Relaxed structures from a DFT study of these cases:
- tetrakis(dimethylamido)hafnium adsorbed on a full inhibitor layer of bis(dimethylamino)dimethylsilane (bound by SiMe2(NMe2)2 → SiC6H17N2* + ½ H2; 0.7 per nm²) on bare Co(0001)
- the reaction Hf(NMe2)4 → Hf(NMe2)3* + NMe2* (Hf(NMe2)4 = tetrakis(dimethylamido)hafnium) at a full inhibitor layer of bis(dimethylamino)dimethylsilane (bound by SiMe2(NMe2)2 → SiC6H17N2* + ½ H2; 0.7 per nm²) on bare Co(0001)
- the reaction Hf(NMe2)4 → C8H23HfN4* + H* (by C-H scission; Hf(NMe2)4 = tetrakis(dimethylamido)hafnium) at a full inhibitor layer of bis(dimethylamino)dimethylsilane (bound by SiMe2(NMe2)2 → SiC6H17N2* + ½ H2; 0.7 per nm²) on bare Co(0001)
- the reaction [C6H17N2Si]* + Hf(NMe2)4 → NMe2* + [C6H17N2Si]Hf(NMe2)3* (Hf(NMe2)4 = tetrakis(dimethylamido)hafnium) at a full inhibitor layer of bis(dimethylamino)dimethylsilane (bound by SiMe2(NMe2)2 → SiC6H17N2* + ½ H2; 0.7 per nm²) on bare Co(0001)

They can include metastable forms and reference structures, such as a clean host or a free molecule. Learned potentials proposed many of the starting structures, and made any amorphous part.

A slab (C14Co112H41HfN6Si, net moment 200.1 μB), relaxed in r2SCAN+rVV10 with the first 56 atoms held:
175
Lattice="13.0347 0 0 -6.5174 11.2884 0 0 0 27.5" pbc="T T F"
Co 3.724 0.537 6
Co 10.242 0.537 6
Co -0.466 1.344 6
Co 6.052 1.344 6
Co 1.862 2.15 6
Co 8.38 2.15 6
Co 4.19 2.957 6
Co 10.707 2.957 6
Co 0 3.763 6
Co 6.517 3.763 6
Co 2.328 4.569 6
Co 8.845 4.569 6
Co -1.862 5.375 6
Co 4.655 5.375 6
Co 0.465 6.182 6
Co 6.983 6.182 6
Co -3.724 6.988 6
Co 2.793 6.988 6
Co -1.397 7.794 6
Co 5.121 7.794 6
Co 0.931 8.601 6
Co 7.448 8.601 6
Co -3.259 9.407 6
Co 3.259 9.407 6
Co -0.931 10.213 6
Co 5.586 10.213 6
Co -5.121 11.02 6
Co 1.397 11.02 6
Co 5.121 0.269 8.001
Co 11.638 0.269 8.001
Co 0.931 1.075 8.001
Co 7.448 1.075 8.001
Co 3.259 1.881 8.001
Co 9.776 1.881 8.001
Co -0.931 2.688 8.001
Co 5.586 2.688 8.001
Co 1.397 3.494 8.001
Co 7.914 3.494 8.001
Co 3.724 4.3 8.001
Co 10.242 4.3 8.001
Co -0.465 5.107 8.001
Co 6.052 5.107 8.001
Co 1.862 5.913 8.001
Co 8.38 5.913 8.001
Co -2.328 6.719 8.001
Co 4.19 6.719 8.001
Co 0 7.526 8.001
Co 6.517 7.526 8.001
Co -4.19 8.332 8.001
Co 2.328 8.332 8.001
Co -1.862 9.138 8.001
Co 4.655 9.138 8.001
Co 0.466 9.945 8.001
Co 6.983 9.945 8.001
Co -3.724 10.751 8.001
Co 2.793 10.751 8.001
Co 1.869 2.156 10.045
Co 8.376 2.156 10.049
Co 4.191 2.966 10.048
Co 6.985 6.182 10.047
Co -1.374 7.799 10.02
Co -5.119 11.039 10.03
Co 3.756 0.536 10.076
Co 10.252 0.542 10.055
Co 6.036 1.328 10.105
Co -0.471 1.365 10.086
Co 10.718 2.961 10.094
Co -0.005 3.758 10.094
Co 6.52 3.763 10.052
Co 2.329 4.578 10.053
Co 8.86 4.577 10.06
Co -1.862 5.381 10.066
Co 4.661 5.385 10.057
Co 0.466 6.174 10.068
Co -3.735 7.027 10.088
Co 2.801 6.993 10.058
Co 5.137 7.802 10.054
Co 0.939 8.606 10.054
Co 7.487 8.607 10.102
Co -3.27 9.396 10.059
Co 3.268 9.406 10.058
Co -0.929 10.25 10.067
Co 5.596 10.222 10.053
Co 1.405 11.023 10.051
Co -2.328 6.773 11.934
Co -1.85 9.146 11.935
Co 11.647 0.274 11.996
Co 0.935 1.077 11.972
Co 7.449 1.075 11.974
Co 3.251 1.885 11.962
Co 9.759 1.853 11.967
Co 5.582 2.699 11.969
Co 1.43 3.485 11.976
Co 7.913 3.497 11.976
Co 3.729 4.311 11.967
Co 10.238 4.315 12.024
Co -0.461 5.105 12.028
Co 6.057 5.114 11.978
Co 1.866 5.917 11.979
Co 8.38 5.916 11.968
Co 4.194 6.721 11.985
Co -0.006 7.535 11.978
Co 6.53 7.53 11.973
Co 2.334 8.327 11.986
Co 4.665 9.128 11.972
Co 0.467 9.933 11.969
Co 6.994 9.958 11.964
Co 2.792 10.738 11.968
Co -3.724 10.754 11.953
Co -0.945 2.723 12.134
Co 5.083 0.233 12.279
Co -4.143 8.368 12.336
C -1.435 4.005 13.689
H -2.483 4.439 13.809
H -0.777 4.887 13.936
H 4.91 11.12 14.147
N 5.2 0.442 14.281
H 7.186 1.171 14.31
H -0.846 7.06 14.312
N -4.198 8.357 14.338
H 3.672 1.916 14.424
H 5.322 2.555 14.46
H 1.197 4.008 14.466
H 7.285 9.788 14.464
H 0.529 10.694 14.506
H -2.943 6.67 14.617
H 6.74 8.105 14.596
Hf -2.448 9.795 14.631
H 8.361 6.314 14.688
C 6.582 0.361 14.761
H 9.254 0.531 14.772
H -0.187 0.698 14.797
C 4.683 1.716 14.785
C 7.546 8.805 14.867
C 11.842 0.363 15.038
H 2.066 0.643 15.013
C -3.906 7.058 14.954
H 0.657 7.568 15.076
C -0.425 7.451 15.243
N 11.013 1.468 15.422
Si -1.471 3.098 15.354
C 1.217 3.926 15.557
N -1.044 8.706 15.605
C 9.648 1.055 15.656
H 2.174 3.46 15.824
H 5.38 10.888 15.83
H 6.633 0.503 15.851
H 4.669 1.715 15.886
H 9.002 1.907 15.859
H 9.372 4.186 15.92
N 0.115 3.121 16.04
H 1.224 4.947 15.971
H -0.563 6.692 16.03
H 7.58 8.881 15.963
C 2.178 0.377 16.073
H -3.882 7.14 16.052
N -3.411 10.571 16.253
H 1.181 0.117 16.45
C 10.347 4.072 16.403
H 9.586 0.359 16.506
H 2.504 1.283 16.603
H -2.294 5.079 16.569
H 0.663 9.391 16.645
C -0.412 9.229 16.807
H -0.855 10.178 17.112
H 10.185 3.613 17.381
C 0.18 2.9 17.475
H -0.517 8.522 17.643
C -3.475 10.066 17.607
H -2.863 9.174 17.727
H -0.608 2.211 17.788
H 1.141 2.457 17.756
H -4.508 9.802 17.88
H 0.068 3.834 18.049
H -3.137 10.818 18.338

A slab (C6Co112H17N2Si, net moment 200 μB), relaxed in r2SCAN+rVV10 with the first 56 atoms held:
138
Lattice="13.0347 0 0 -6.5174 11.2884 0 0 0 25" pbc="T T F"
Co 3.724 0.537 6
Co 10.242 0.537 6
Co -0.466 1.344 6
Co 6.052 1.344 6
Co 1.862 2.15 6
Co 8.38 2.15 6
Co 4.19 2.957 6
Co 10.707 2.957 6
Co 0 3.763 6
Co 6.517 3.763 6
Co 2.328 4.569 6
Co 8.845 4.569 6
Co -1.862 5.375 6
Co 4.655 5.375 6
Co 0.465 6.182 6
Co 6.983 6.182 6
Co -3.724 6.988 6
Co 2.793 6.988 6
Co -1.397 7.794 6
Co 5.121 7.794 6
Co 0.931 8.601 6
Co 7.448 8.601 6
Co -3.259 9.407 6
Co 3.259 9.407 6
Co -0.931 10.213 6
Co 5.586 10.213 6
Co -5.121 11.02 6
Co 1.397 11.02 6
Co 5.121 0.269 8.001
Co 11.638 0.269 8.001
Co 0.931 1.075 8.001
Co 7.448 1.075 8.001
Co 3.259 1.881 8.001
Co 9.776 1.881 8.001
Co -0.931 2.688 8.001
Co 5.586 2.688 8.001
Co 1.397 3.494 8.001
Co 7.914 3.494 8.001
Co 3.724 4.3 8.001
Co 10.242 4.3 8.001
Co -0.465 5.107 8.001
Co 6.052 5.107 8.001
Co 1.862 5.913 8.001
Co 8.38 5.913 8.001
Co -2.328 6.719 8.001
Co 4.19 6.719 8.001
Co 0 7.526 8.001
Co 6.517 7.526 8.001
Co -4.19 8.332 8.001
Co 2.328 8.332 8.001
Co -1.862 9.138 8.001
Co 4.655 9.138 8.001
Co 0.466 9.945 8.001
Co 6.983 9.945 8.001
Co -3.724 10.751 8.001
Co 2.793 10.751 8.001
Co 3.733 0.542 10.06
Co 10.253 0.543 10.062
Co -0.469 1.36 10.085
Co 6.057 1.352 10.06
Co 1.868 2.159 10.056
Co 8.384 2.159 10.052
Co 4.199 2.964 10.059
Co 10.722 2.965 10.095
Co 0.004 3.765 10.098
Co 6.525 3.772 10.059
Co 2.336 4.577 10.055
Co 8.864 4.572 10.069
Co -1.855 5.381 10.089
Co 4.667 5.385 10.06
Co 0.465 6.178 10.066
Co 6.992 6.188 10.061
Co -3.721 6.996 10.054
Co 2.802 6.995 10.056
Co -1.387 7.806 10.057
Co 5.13 7.801 10.06
Co 0.939 8.606 10.059
Co 7.453 8.61 10.058
Co -3.253 9.415 10.065
Co 3.265 9.411 10.058
Co -0.923 10.222 10.062
Co 5.593 10.229 10.064
Co -5.114 11.033 10.059
Co 1.402 11.026 10.061
Co 5.128 0.273 11.99
Co 11.641 0.271 12.013
Co 0.926 1.087 11.979
Co 7.444 1.077 11.982
Co 3.275 1.875 11.979
Co 9.752 1.859 11.965
Co 5.588 2.691 11.989
Co 1.446 3.489 11.983
Co 7.914 3.5 11.979
Co 3.744 4.309 11.975
Co 10.243 4.306 12.047
Co -0.463 5.12 12.043
Co 6.065 5.111 11.989
Co 1.87 5.923 11.973
Co 8.384 5.915 11.982
Co 4.198 6.719 11.987
Co -2.338 6.769 11.969
Co 0.01 7.527 11.98
Co 6.524 7.53 11.988
Co -4.192 8.339 11.986
Co 2.33 8.33 11.984
Co 4.662 9.126 11.972
Co -1.856 9.151 11.986
Co 0.466 9.948 11.988
Co 6.995 9.948 11.975
Co 2.787 10.741 11.977
Co -3.719 10.754 11.987
Co -0.934 2.727 12.111
C -1.371 4.01 13.678
H -2.431 4.36 13.891
H -0.768 4.936 13.928
H 4.679 11.184 13.94
H 1.302 4.102 14.252
H 9.123 1.115 14.556
H 12.72 0.34 14.787
H 2.471 2.917 14.849
C 11.643 0.251 14.916
C 1.587 3.506 15.129
N 11.054 1.48 15.346
Si -1.155 2.996 15.274
C 9.618 1.384 15.508
N 0.505 2.644 15.549
H 4.905 10.717 15.61
H 9.195 2.329 15.847
H 1.893 4.216 15.913
H 9.359 0.606 16.237
H 10.102 4.377 16.409
H 1.707 1.178 16.464
C -1.9 4.082 16.607
C 0.879 1.853 16.712
H -1.316 5.004 16.686
H 0.037 1.25 17.053
H 1.205 2.488 17.548
H -1.872 3.584 17.579

A slab (C6Co112H17N2Si, net moment 200 μB), relaxed in r2SCAN+rVV10 with the first 56 atoms held:
138
Lattice="13.0347 0 0 -6.5174 11.2884 0 0 0 25" pbc="T T F"
Co 3.724 0.537 6
Co 10.242 0.537 6
Co -0.466 1.344 6
Co 6.052 1.344 6
Co 1.862 2.15 6
Co 8.38 2.15 6
Co 4.19 2.957 6
Co 10.707 2.957 6
Co 0 3.763 6
Co 6.517 3.763 6
Co 2.328 4.569 6
Co 8.845 4.569 6
Co -1.862 5.375 6
Co 4.655 5.375 6
Co 0.465 6.182 6
Co 6.983 6.182 6
Co -3.724 6.988 6
Co 2.793 6.988 6
Co -1.397 7.794 6
Co 5.121 7.794 6
Co 0.931 8.601 6
Co 7.448 8.601 6
Co -3.259 9.407 6
Co 3.259 9.407 6
Co -0.931 10.213 6
Co 5.586 10.213 6
Co -5.121 11.02 6
Co 1.397 11.02 6
Co 5.121 0.269 8.001
Co 11.638 0.269 8.001
Co 0.931 1.075 8.001
Co 7.448 1.075 8.001
Co 3.259 1.881 8.001
Co 9.776 1.881 8.001
Co -0.931 2.688 8.001
Co 5.586 2.688 8.001
Co 1.397 3.494 8.001
Co 7.914 3.494 8.001
Co 3.724 4.3 8.001
Co 10.242 4.3 8.001
Co -0.465 5.107 8.001
Co 6.052 5.107 8.001
Co 1.862 5.913 8.001
Co 8.38 5.913 8.001
Co -2.328 6.719 8.001
Co 4.19 6.719 8.001
Co 0 7.526 8.001
Co 6.517 7.526 8.001
Co -4.19 8.332 8.001
Co 2.328 8.332 8.001
Co -1.862 9.138 8.001
Co 4.655 9.138 8.001
Co 0.466 9.945 8.001
Co 6.983 9.945 8.001
Co -3.724 10.751 8.001
Co 2.793 10.751 8.001
Co 3.733 0.543 10.06
Co 10.253 0.543 10.062
Co -0.469 1.361 10.087
Co 6.057 1.351 10.062
Co 1.869 2.16 10.054
Co 8.384 2.158 10.053
Co 4.2 2.964 10.059
Co 10.723 2.965 10.095
Co 0.003 3.764 10.099
Co 6.525 3.771 10.06
Co 2.336 4.577 10.055
Co 8.864 4.572 10.069
Co -1.854 5.381 10.087
Co 4.667 5.385 10.06
Co 0.466 6.178 10.066
Co 6.992 6.188 10.06
Co -3.721 6.997 10.055
Co 2.803 6.995 10.056
Co -1.387 7.805 10.055
Co 5.13 7.801 10.06
Co 0.94 8.606 10.059
Co 7.454 8.61 10.059
Co -3.252 9.416 10.064
Co 3.265 9.411 10.057
Co -0.923 10.222 10.061
Co 5.593 10.229 10.063
Co -5.114 11.033 10.056
Co 1.403 11.026 10.06
Co 5.126 0.272 11.99
Co 11.643 0.271 12.018
Co 0.93 1.086 11.977
Co 7.445 1.076 11.984
Co 3.276 1.876 11.979
Co 9.753 1.858 11.966
Co 5.591 2.69 11.989
Co 1.445 3.489 11.984
Co 7.917 3.499 11.98
Co 3.743 4.31 11.975
Co 10.242 4.305 12.044
Co -0.463 5.12 12.043
Co 6.065 5.11 11.989
Co 1.87 5.922 11.972
Co 8.384 5.915 11.982
Co 4.199 6.719 11.987
Co -2.338 6.768 11.968
Co 0.007 7.528 11.979
Co 6.524 7.53 11.988
Co -4.19 8.341 11.986
Co 2.331 8.33 11.984
Co 4.662 9.127 11.972
Co -1.856 9.151 11.987
Co 0.466 9.946 11.986
Co 6.994 9.947 11.973
Co 2.788 10.74 11.978
Co -3.72 10.755 11.987
Co -0.933 2.729 12.114
C -1.379 4.015 13.682
H -2.438 4.372 13.888
H -0.773 4.936 13.936
H 4.675 11.162 13.959
H 1.283 4.094 14.259
H 9.096 1.071 14.595
H 12.714 0.355 14.787
C 11.639 0.252 14.925
H 2.449 2.932 14.904
C 1.556 3.521 15.154
N 11.035 1.48 15.339
Si -1.185 3.001 15.281
C 9.603 1.365 15.532
N 0.475 2.662 15.577
H 4.92 10.727 15.636
H 9.172 2.31 15.859
H 1.845 4.253 15.926
H 9.371 0.598 16.281
H 10.045 4.368 16.385
H 1.674 1.207 16.511
C -1.958 4.081 16.601
C 0.84 1.879 16.748
H -1.382 5.007 16.689
H -0.002 1.272 17.083
H 1.154 2.519 17.584
H -1.944 3.584 17.575

A slab (C6Co112H17N2Si, net moment 200 μB), relaxed in r2SCAN+rVV10 with the first 56 atoms held:
138
Lattice="13.0347 0 0 -6.5174 11.2884 0 0 0 25" pbc="T T F"
Co 3.724 0.537 6
Co 10.242 0.537 6
Co -0.466 1.344 6
Co 6.052 1.344 6
Co 1.862 2.15 6
Co 8.38 2.15 6
Co 4.19 2.957 6
Co 10.707 2.957 6
Co 0 3.763 6
Co 6.517 3.763 6
Co 2.328 4.569 6
Co 8.845 4.569 6
Co -1.862 5.375 6
Co 4.655 5.375 6
Co 0.465 6.182 6
Co 6.983 6.182 6
Co -3.724 6.988 6
Co 2.793 6.988 6
Co -1.397 7.794 6
Co 5.121 7.794 6
Co 0.931 8.601 6
Co 7.448 8.601 6
Co -3.259 9.407 6
Co 3.259 9.407 6
Co -0.931 10.213 6
Co 5.586 10.213 6
Co -5.121 11.02 6
Co 1.397 11.02 6
Co 5.121 0.269 8.001
Co 11.638 0.269 8.001
Co 0.931 1.075 8.001
Co 7.448 1.075 8.001
Co 3.259 1.881 8.001
Co 9.776 1.881 8.001
Co -0.931 2.688 8.001
Co 5.586 2.688 8.001
Co 1.397 3.494 8.001
Co 7.914 3.494 8.001
Co 3.724 4.3 8.001
Co 10.242 4.3 8.001
Co -0.465 5.107 8.001
Co 6.052 5.107 8.001
Co 1.862 5.913 8.001
Co 8.38 5.913 8.001
Co -2.328 6.719 8.001
Co 4.19 6.719 8.001
Co 0 7.526 8.001
Co 6.517 7.526 8.001
Co -4.19 8.332 8.001
Co 2.328 8.332 8.001
Co -1.862 9.138 8.001
Co 4.655 9.138 8.001
Co 0.466 9.945 8.001
Co 6.983 9.945 8.001
Co -3.724 10.751 8.001
Co 2.793 10.751 8.001
Co 3.732 0.542 10.059
Co 10.252 0.543 10.059
Co -0.47 1.36 10.09
Co 6.056 1.352 10.061
Co 1.868 2.158 10.055
Co 8.383 2.159 10.051
Co 4.199 2.964 10.059
Co 10.722 2.965 10.095
Co 0.003 3.764 10.099
Co 6.525 3.772 10.059
Co 2.336 4.577 10.055
Co 8.865 4.572 10.068
Co -1.855 5.381 10.088
Co 4.668 5.385 10.059
Co 0.465 6.178 10.066
Co 6.992 6.189 10.06
Co -3.721 6.996 10.054
Co 2.802 6.994 10.056
Co -1.388 7.805 10.055
Co 5.13 7.801 10.059
Co 0.939 8.606 10.059
Co 7.453 8.611 10.059
Co -3.253 9.416 10.064
Co 3.264 9.41 10.057
Co -0.923 10.222 10.061
Co 5.592 10.229 10.065
Co -5.115 11.033 10.059
Co 1.401 11.026 10.06
Co 5.128 0.272 11.989
Co 11.64 0.271 12.015
Co 0.928 1.086 11.981
Co 7.445 1.077 11.982
Co 3.276 1.875 11.978
Co 9.751 1.857 11.964
Co 5.591 2.69 11.988
Co 1.447 3.489 11.982
Co 7.916 3.499 11.979
Co 3.744 4.31 11.976
Co 10.243 4.306 12.048
Co -0.463 5.12 12.044
Co 6.066 5.11 11.989
Co 1.87 5.921 11.973
Co 8.384 5.914 11.981
Co 4.199 6.718 11.986
Co -2.339 6.767 11.968
Co 0.007 7.529 11.98
Co 6.524 7.53 11.987
Co -4.19 8.34 11.986
Co 2.331 8.329 11.984
Co 4.662 9.125 11.971
Co -1.855 9.151 11.986
Co 0.467 9.947 11.987
Co 6.992 9.947 11.976
Co 2.786 10.74 11.974
Co -3.719 10.755 11.986
Co -0.935 2.73 12.112
C -1.37 4.012 13.687
H -2.425 4.37 13.901
H -0.762 4.934 13.935
H 4.587 11.238 13.925
H 1.303 4.057 14.233
H 9.077 1.223 14.573
H 12.651 0.328 14.772
H 2.463 2.862 14.833
C 11.572 0.267 14.907
C 1.585 3.462 15.112
Si -1.156 3.001 15.285
N 11.021 1.504 15.367
C 9.584 1.444 15.532
N 0.499 2.612 15.54
H 4.814 10.724 15.583
H 9.191 2.389 15.906
H 1.902 4.172 15.892
H 9.305 0.65 16.235
H 1.705 1.136 16.426
H 10.143 4.424 16.429
C -1.864 4.107 16.621
C 0.876 1.803 16.689
H -1.259 5.015 16.692
H 0.037 1.192 17.023
H 1.204 2.425 17.535
H -1.839 3.611 17.594

A slab (C14Co112H41HfN6Si, net moment 200 μB), relaxed in r2SCAN+rVV10 with the first 56 atoms held:
175
Lattice="13.0347 0 0 -6.5174 11.2884 0 0 0 27.5" pbc="T T F"
Co 3.724 0.537 6
Co 10.242 0.537 6
Co -0.466 1.344 6
Co 6.052 1.344 6
Co 1.862 2.15 6
Co 8.38 2.15 6
Co 4.19 2.957 6
Co 10.707 2.957 6
Co 0 3.763 6
Co 6.517 3.763 6
Co 2.328 4.569 6
Co 8.845 4.569 6
Co -1.862 5.375 6
Co 4.655 5.375 6
Co 0.465 6.182 6
Co 6.983 6.182 6
Co -3.724 6.988 6
Co 2.793 6.988 6
Co -1.397 7.794 6
Co 5.121 7.794 6
Co 0.931 8.601 6
Co 7.448 8.601 6
Co -3.259 9.407 6
Co 3.259 9.407 6
Co -0.931 10.213 6
Co 5.586 10.213 6
Co -5.121 11.02 6
Co 1.397 11.02 6
Co 5.121 0.269 8.001
Co 11.638 0.269 8.001
Co 0.931 1.075 8.001
Co 7.448 1.075 8.001
Co 3.259 1.881 8.001
Co 9.776 1.881 8.001
Co -0.931 2.688 8.001
Co 5.586 2.688 8.001
Co 1.397 3.494 8.001
Co 7.914 3.494 8.001
Co 3.724 4.3 8.001
Co 10.242 4.3 8.001
Co -0.465 5.107 8.001
Co 6.052 5.107 8.001
Co 1.862 5.913 8.001
Co 8.38 5.913 8.001
Co -2.328 6.719 8.001
Co 4.19 6.719 8.001
Co 0 7.526 8.001
Co 6.517 7.526 8.001
Co -4.19 8.332 8.001
Co 2.328 8.332 8.001
Co -1.862 9.138 8.001
Co 4.655 9.138 8.001
Co 0.466 9.945 8.001
Co 6.983 9.945 8.001
Co -3.724 10.751 8.001
Co 2.793 10.751 8.001
Co 3.713 0.541 10.038
Co 10.242 0.542 10.05
Co 6.061 1.361 10.04
Co 6.524 3.769 10.047
Co 4.66 5.381 10.049
Co 0.47 6.184 10.05
Co 2.803 6.999 10.041
Co -1.386 7.805 10.032
Co 3.272 9.412 10.045
Co 5.594 10.229 10.047
Co -0.466 1.368 10.083
Co 8.385 2.148 10.05
Co 1.872 2.164 10.052
Co 4.2 2.962 10.07
Co 10.724 2.954 10.103
Co 0.001 3.763 10.093
Co 2.336 4.58 10.051
Co 8.863 4.569 10.052
Co -1.86 5.377 10.065
Co 6.978 6.202 10.067
Co -3.734 7.016 10.062
Co 5.147 7.8 10.071
Co 0.938 8.635 10.1
Co 7.454 8.601 10.126
Co -3.269 9.41 10.074
Co -0.892 10.217 10.078
Co -5.114 11.031 10.055
Co 1.382 11.01 10.098
Co 5.091 0.295 11.942
Co 8.391 5.872 11.939
Co -2.328 6.776 11.922
Co 11.637 0.303 11.987
Co 0.932 1.107 11.973
Co 7.429 1.061 11.99
Co 3.273 1.88 12.001
Co 9.743 1.853 11.977
Co 5.588 2.673 11.998
Co 1.445 3.493 11.975
Co 7.91 3.481 11.96
Co 3.734 4.305 11.978
Co 10.251 4.3 12.03
Co -0.453 5.127 12.011
Co 6.045 5.093 11.957
Co 1.878 5.922 11.963
Co 4.215 6.723 11.977
Co 0.01 7.523 11.954
Co 2.363 8.317 11.967
Co 4.656 9.135 11.955
Co -1.883 9.164 11.961
Co 6.971 10.018 11.97
Co -3.695 10.765 12.002
Co 2.79 10.75 11.967
Co -0.925 2.746 12.147
Co 6.532 7.506 12.138
Co -4.198 8.32 12.148
Co 0.461 9.918 12.259
C -1.348 4.092 13.677
N 7.654 7.945 13.724
H -2.425 4.438 13.832
H -0.769 5.059 13.849
H 6.874 9.928 13.987
H 8.39 5.969 14.086
H 11.387 0.203 14.264
H 6.191 3.226 14.31
H 1.354 4.33 14.345
H 0.382 7.54 14.398
N 0.42 9.666 14.43
Hf -1.016 11.221 14.421
C 8.064 6.868 14.63
H -1.207 8.305 14.576
C 7.253 9.069 14.569
H 2.24 10.702 14.647
H 2.394 8.937 14.669
H 9.198 1.526 14.81
H 3.282 1.252 14.911
C -0.153 8.386 14.864
C 1.768 9.782 14.99
H -0.187 0.711 15.147
C 11.77 0.572 15.244
H 6.439 8.778 15.249
H -4.931 9.436 15.154
H 7.229 6.566 15.279
H -4.131 7.189 15.263
C 6.307 2.925 15.357
Si -1.176 3.342 15.4
C 1.512 4.076 15.398
N 6.255 1.489 15.492
H 2.495 3.594 15.462
N 11.138 1.799 15.648
N -2.564 10.665 15.643
H 2.038 0.304 15.695
C 3.107 0.555 15.748
H 7.267 3.334 15.708
C 9.704 1.676 15.78
N 0.474 3.19 15.881
H 5.509 3.417 15.935
H 1.569 5.021 15.966
H -0.069 8.271 15.954
H 5.053 11.061 15.973
H 1.739 9.782 16.091
H 9.283 2.57 16.24
H 9.925 4.761 16.191
H 9.456 0.82 16.418
C -2.087 4.553 16.516
H -1.552 5.508 16.508
H 3.284 1.105 16.684
H -2.155 8.875 16.658
C -2.742 9.786 16.772
C 6.407 1.095 16.885
H -3.793 9.488 16.894
H 6.371 0.004 16.998
H 7.371 1.425 17.292
C 0.688 2.816 17.272
H 1.662 2.333 17.389
H 5.616 1.518 17.523
H -0.081 2.113 17.597
H -2.127 4.204 17.552
H -2.443 10.269 17.718
H 0.669 3.687 17.947

A slab (C14Co112H41HfN6Si, net moment 200 μB), relaxed in r2SCAN+rVV10 with the first 56 atoms held:
175
Lattice="13.0347 0 0 -6.5174 11.2884 0 0 0 27.5" pbc="T T F"
Co 3.724 0.537 6
Co 10.242 0.537 6
Co -0.466 1.344 6
Co 6.052 1.344 6
Co 1.862 2.15 6
Co 8.38 2.15 6
Co 4.19 2.957 6
Co 10.707 2.957 6
Co 0 3.763 6
Co 6.517 3.763 6
Co 2.328 4.569 6
Co 8.845 4.569 6
Co -1.862 5.375 6
Co 4.655 5.375 6
Co 0.465 6.182 6
Co 6.983 6.182 6
Co -3.724 6.988 6
Co 2.793 6.988 6
Co -1.397 7.794 6
Co 5.121 7.794 6
Co 0.931 8.601 6
Co 7.448 8.601 6
Co -3.259 9.407 6
Co 3.259 9.407 6
Co -0.931 10.213 6
Co 5.586 10.213 6
Co -5.121 11.02 6
Co 1.397 11.02 6
Co 5.121 0.269 8.001
Co 11.638 0.269 8.001
Co 0.931 1.075 8.001
Co 7.448 1.075 8.001
Co 3.259 1.881 8.001
Co 9.776 1.881 8.001
Co -0.931 2.688 8.001
Co 5.586 2.688 8.001
Co 1.397 3.494 8.001
Co 7.914 3.494 8.001
Co 3.724 4.3 8.001
Co 10.242 4.3 8.001
Co -0.465 5.107 8.001
Co 6.052 5.107 8.001
Co 1.862 5.913 8.001
Co 8.38 5.913 8.001
Co -2.328 6.719 8.001
Co 4.19 6.719 8.001
Co 0 7.526 8.001
Co 6.517 7.526 8.001
Co -4.19 8.332 8.001
Co 2.328 8.332 8.001
Co -1.862 9.138 8.001
Co 4.655 9.138 8.001
Co 0.466 9.945 8.001
Co 6.983 9.945 8.001
Co -3.724 10.751 8.001
Co 2.793 10.751 8.001
Co 3.717 0.537 10.034
Co 10.241 0.54 10.038
Co 6.053 1.348 10.043
Co 8.387 2.153 10.032
Co 6.522 3.765 10.045
Co 4.655 5.379 10.041
Co 0.466 6.187 10.045
Co 2.801 6.993 10.034
Co -1.386 7.801 10.035
Co 3.275 9.408 10.042
Co 5.596 10.222 10.042
Co -5.112 11.028 10.038
Co -0.468 1.368 10.058
Co 1.868 2.188 10.089
Co 4.206 2.96 10.058
Co 10.726 2.962 10.08
Co 0.032 3.763 10.131
Co 2.318 4.56 10.091
Co 8.86 4.572 10.052
Co -1.864 5.376 10.059
Co 6.976 6.197 10.064
Co -3.735 7.015 10.069
Co 5.148 7.798 10.069
Co 0.938 8.635 10.101
Co 7.459 8.599 10.128
Co -3.263 9.399 10.077
Co -0.891 10.212 10.086
Co 1.383 11.003 10.093
Co 0.924 1.089 11.943
Co 8.392 5.868 11.941
Co -2.33 6.784 11.929
Co 5.097 0.281 11.973
Co 11.641 0.302 11.959
Co 7.449 1.089 11.953
Co 3.288 1.871 11.973
Co 9.747 1.856 11.952
Co 5.598 2.661 12.004
Co 7.91 3.482 11.953
Co 3.744 4.305 11.96
Co 10.25 4.285 12.025
Co -0.481 5.148 12
Co 6.047 5.084 11.956
Co 1.867 5.932 11.956
Co 4.214 6.721 11.97
Co 0.012 7.54 11.959
Co 2.361 8.319 11.963
Co 4.656 9.134 11.957
Co -1.87 9.172 11.976
Co 6.962 10.013 11.967
Co -3.704 10.757 11.979
Co 2.804 10.758 11.961
Co -0.941 2.738 12.087
Co 6.538 7.496 12.126
Co 1.444 3.488 12.218
Co -4.207 8.319 12.177
Co 0.49 9.943 12.281
C -1.303 4.057 13.685
N 7.64 7.883 13.746
H -0.931 5.142 13.753
H -2.346 4.164 14.065
H 8.413 5.911 14.059
H 7.016 9.893 14.079
H 11.268 1.162 14.301
Hf 6.018 0.334 14.407
H 3.087 2.059 14.433
N 0.603 9.81 14.412
N 1.469 3.42 14.465
H 3.324 4.433 14.471
H 2.517 10.703 14.533
H 1.5 1.301 14.595
H 1.92 5.491 14.634
C 8.007 6.768 14.62
H 0.423 7.717 14.639
H -1.115 8.59 14.638
C 7.095 8.931 14.609
H -3.205 10.066 14.633
H 2.523 8.946 14.678
H 8.621 3.199 14.768
C 2.101 2.16 14.9
H 6.293 3.88 14.902
C 2.333 4.524 14.931
C 1.966 9.855 14.949
H 9.066 1.516 15.046
C -0.077 8.64 14.975
H 6.093 8.67 14.977
H 12.438 0.106 15.108
Si -0.238 3.51 15.101
N 7.015 1.911 15.201
H 7.136 6.401 15.182
C 11.704 0.908 15.273
H 8.782 7.079 15.336
C 8.391 2.305 15.372
H 5.068 2.714 15.416
C 6.118 3.005 15.547
H 7.747 9.102 15.476
C -3.077 10.385 15.674
N -1.926 11.246 15.822
H 10.91 0.5 15.913
N -0.739 2.07 15.895
H 2.238 2.132 15.992
H 2.457 4.507 16.023
H -0.104 5.84 15.952
H 1.956 9.939 16.047
H -4 10.902 15.979
H -0.062 8.665 16.075
H -2.992 9.481 16.299
H 8.612 2.545 16.424
C -0.271 4.861 16.405
H 6.247 3.311 16.596
H -1.264 4.873 16.861
C 4.697 0.425 17.191
H 0.47 0.934 17.214
C -0.267 1.752 17.231
H 0.461 4.749 17.206
H 5.59 1.035 17.332
H 3.82 1.025 17.483
H 0.2 2.614 17.707
H 11.933 1.427 17.864
H -1.764 10.868 17.894
